Relaxed crystal structures

AlSbI6 (P-1), relaxed in PBE:
{"group": "P-1", "cell": {"a": 8.775, "b": 8.85, "c": 11.349, "alpha": 103.55, "beta": 104.25, "gamma": 100.97}, "sites": [["Sb", "2i", 0.019, 0.1873, 0.1758], ["Al", "2i", 0.133, 0.3087, 0.646], ["I", "2i", 0.1706, 0.7795, 0.4352], ["I", "2i", 0.2018, 0.9412, 0.0963], ["I", "2i", 0.2207, 0.43, 0.1313], ["I", "2i", 0.2447, 0.6147, 0.7841], ["I", "2i", 0.2694, 0.1532, 0.7849], ["I", "2i", 0.2659, 0.3002, 0.4618]]}

CsAlI4 (I41/a), relaxed in PBE:
{"group": "I4_1/a", "origin": 2, "cell": {"a": 7.961, "c": 20.34}, "sites": [["Al", "4a", 0, 0.25, 0.125], ["Cs", "4b", 0, 0.25, 0.625], ["I", "16f", 0.114, 0.0114, 0.1973]]}

CsAlTe2 (C2/c), relaxed in PBE:
{"group": "C2/c", "cell": {"a": 8.513, "b": 13.505, "c": 6.614, "beta": 113.51}, "sites": [["Cs", "4e", 0, 0.3644, 0.25], ["Al", "4e", 0, 0.997, 0.25], ["Te", "8f", 0.1866, 0.1085, 0.1015]]}

CdAl2Te4 (I-4), relaxed in PBE:
{"group": "I-4", "cell": {"a": 6.291, "c": 11.922}, "sites": [["Cd", "2a", 0, 0, 0], ["Al", "2b", 0, 0, 0.5], ["Al", "2c", 0, 0.5, 0.25], ["Te", "8g", 0.2723, 0.2573, 0.1374]]}

RbAlTe2 (C2/c), relaxed in PBE:
{"group": "C2/c", "cell": {"a": 8.765, "b": 12.606, "c": 6.654, "beta": 117.39}, "sites": [["Rb", "4e", 0, 0.3678, 0.25], ["Al", "4e", 0, 0.9964, 0.25], ["Te", "8f", 0.1899, 0.1139, 0.1217]]}

CsAlTe2 (I-4m2), relaxed in PBE:
{"group": "I-4m2", "cell": {"a": 4.321, "c": 16.143}, "sites": [["Cs", "2a", 0, 0, 0], ["Al", "2c", 0, 0.5, 0.25], ["Te", "4e", 0, 0, 0.3479]]}

CsAlTe2 (C2), no spin, relaxed in PBE:
{"group": "C2", "cell": {"a": 12.082, "b": 11.991, "c": 9.721, "beta": 109.84}, "sites": [["Cs", "4c", 0.8205, 0.25, 0.2635], ["Cs", "4c", 0.0862, 0.5096, 0.2902], ["Al", "4c", 0.1662, 0.1249, 0.1536], ["Al", "4c", 0.9245, 0.877, 0.1685], ["Te", "4c", 0.0995, 0.0039, 0.3404], ["Te", "4c", 0.3416, 0.2434, 0.3324], ["Te", "2a", 0, 0.2628, 0], ["Te", "2a", 0, 0.7452, 0], ["Te", "4c", 0.2543, -0.0005, -0.0079]]}

Cs2KAlSb2 (Ibam), relaxed in PBE:
{"group": "Ibam", "cell": {"a": 8.313, "b": 16.732, "c": 7.387}, "sites": [["Al", "4a", 0, 0, 0.25], ["K", "4b", 0.5, 0, 0.25], ["Sb", "8j", 0.1838, 0.0855, 0], ["Cs", "8j", 0.2711, 0.3277, 0]]}
